Relaxed structures: InP0.625Sb0.375/InSb on InAs0.5Sb0.5(001)

Each layer is strained to the substrate's lattice, and an alloy is one quasirandom cell.

Bulk InP0.625Sb0.375, strained in its (001) plane (InP0.625Sb0.375), relaxed in r2SCAN+rVV10:
{"group": "Pm", "cell": {"a": 8.919, "b": 8.919, "c": 11.799, "beta": 90.0}, "sites": [["In", "1a", 0.003, 0, 0.5543], ["In", "1a", 0.0143, 0, 0.0767], ["In", "1a", 0.4824, 0, 0.0703], ["In", "1a", 0.5003, 0, 0.5371], ["In", "1b", 0.0011, 0.5, 0.0891], ["In", "1b", 0.0171, 0.5, 0.5659], ["In", "1b", 0.4789, 0.5, 0.5499], ["In", "1b", 0.4988, 0.5, 0.0818], ["In", "2c", 0.234, 0.2317, 0.8159], ["In", "2c", 0.2477, 0.2483, 0.3146], ["In", "2c", 0.7511, 0.2337, 0.3045], ["In", "2c", 0.7694, 0.2493, 0.8017], ["P", "1a", 0.2431, 0, 0.9456], ["P", "1a", 0.2465, 0, 0.4302], ["P", "1a", 0.7554, 0, 0.4312], ["P", "1b", 0.243, 0.5, 0.4285], ["P", "2c", 0.004, 0.2449, 0.1955], ["P", "2c", 0.0079, 0.2449, 0.6788], ["P", "2c", 0.495, 0.245, 0.1941], ["Sb", "1a", 0.7535, 0, 0.9441], ["Sb", "1b", 0.2447, 0.5, 0.9429], ["Sb", "1b", 0.7525, 0.5, 0.4324], ["Sb", "1b", 0.7556, 0.5, 0.9438], ["Sb", "2c", 0.4958, 0.2444, 0.683]]}

A superlattice of the two layers (48 In, 17 P and 31 Sb atoms), relaxed in r2SCAN:
96
Lattice="8.9194 0 0 0 8.9194 0 0 0 37.9912" pbc="T T T"
In 0 0.037 0.828
In 0 4.418 0.881
In 4.46 4.461 0.93
In 4.46 8.918 0.881
P 2.206 0.018 2.223
P 6.713 0.018 2.223
P 2.206 4.439 2.298
P 6.713 4.439 2.298
In 2.114 6.721 3.596
In 6.805 6.721 3.596
In 2.216 2.193 3.67
In 6.703 2.193 3.67
P 4.46 2.156 5.044
P 0 2.189 5.052
P 0 6.749 5.069
Sb 4.46 6.721 5.143
In 0 4.462 6.331
In 4.46 4.256 6.499
In 0 0.028 6.551
In 4.46 0.162 6.703
P 2.181 0.074 8.038
P 6.738 0.074 8.038
Sb 2.176 4.421 8.079
Sb 6.744 4.421 8.079
In 2.225 6.866 9.499
In 6.695 6.866 9.499
In 2.066 2.086 9.667
In 6.854 2.086 9.667
P 0 2.156 11.207
Sb 4.46 2.17 11.183
Sb 0 6.73 11.192
Sb 4.46 6.75 11.192
In 0 4.297 12.672
In 0 0.13 12.79
In 4.46 4.448 12.814
In 4.46 0.009 12.944
P 2.179 4.411 14.136
P 6.74 4.411 14.136
P 2.179 0.039 14.227
P 6.741 0.039 14.227
In 2.066 6.666 15.48
In 6.854 6.666 15.48
In 2.214 2.246 15.621
In 6.705 2.246 15.621
P 0 2.241 17.017
P 4.46 2.242 16.99
P 0 6.672 17.017
Sb 4.46 6.675 16.964
In 0 0.006 18.39
In 0 4.447 18.416
In 4.46 0.139 18.483
In 4.46 4.321 18.51
Sb 2.205 0.022 20.141
Sb 6.714 0.022 20.141
Sb 2.205 4.433 20.162
Sb 6.715 4.433 20.162
In 2.233 6.692 21.824
In 6.687 6.692 21.824
In 2.196 2.222 21.876
In 6.723 2.222 21.876
Sb 4.46 2.225 23.542
Sb 0 6.691 23.535
Sb 4.46 6.69 23.536
Sb 0 2.226 23.604
In 4.46 4.459 25.245
In 4.46 8.917 25.249
In 0 4.477 25.266
In 0 8.899 25.27
Sb 2.235 4.463 26.961
Sb 6.685 4.463 26.961
Sb 2.235 8.914 26.962
Sb 6.685 8.914 26.963
In 2.23 2.229 28.664
In 6.689 2.229 28.664
In 2.231 6.689 28.668
In 6.689 6.689 28.668
Sb 0 2.227 30.37
Sb 4.46 2.227 30.37
Sb 0 6.691 30.371
Sb 4.46 6.691 30.364
In 0 0 32.083
In 0 4.459 32.073
In 4.46 4.465 32.063
In 4.46 8.913 32.073
Sb 2.236 4.468 33.767
Sb 6.684 4.468 33.767
Sb 2.236 8.91 33.783
Sb 6.684 8.91 33.783
In 2.256 2.238 35.462
In 6.664 2.238 35.462
In 2.228 6.681 35.495
In 6.692 6.681 35.495
Sb 0 2.243 37.112
Sb 4.46 2.244 37.194
Sb 0 6.673 37.193
Sb 4.46 6.675 37.194
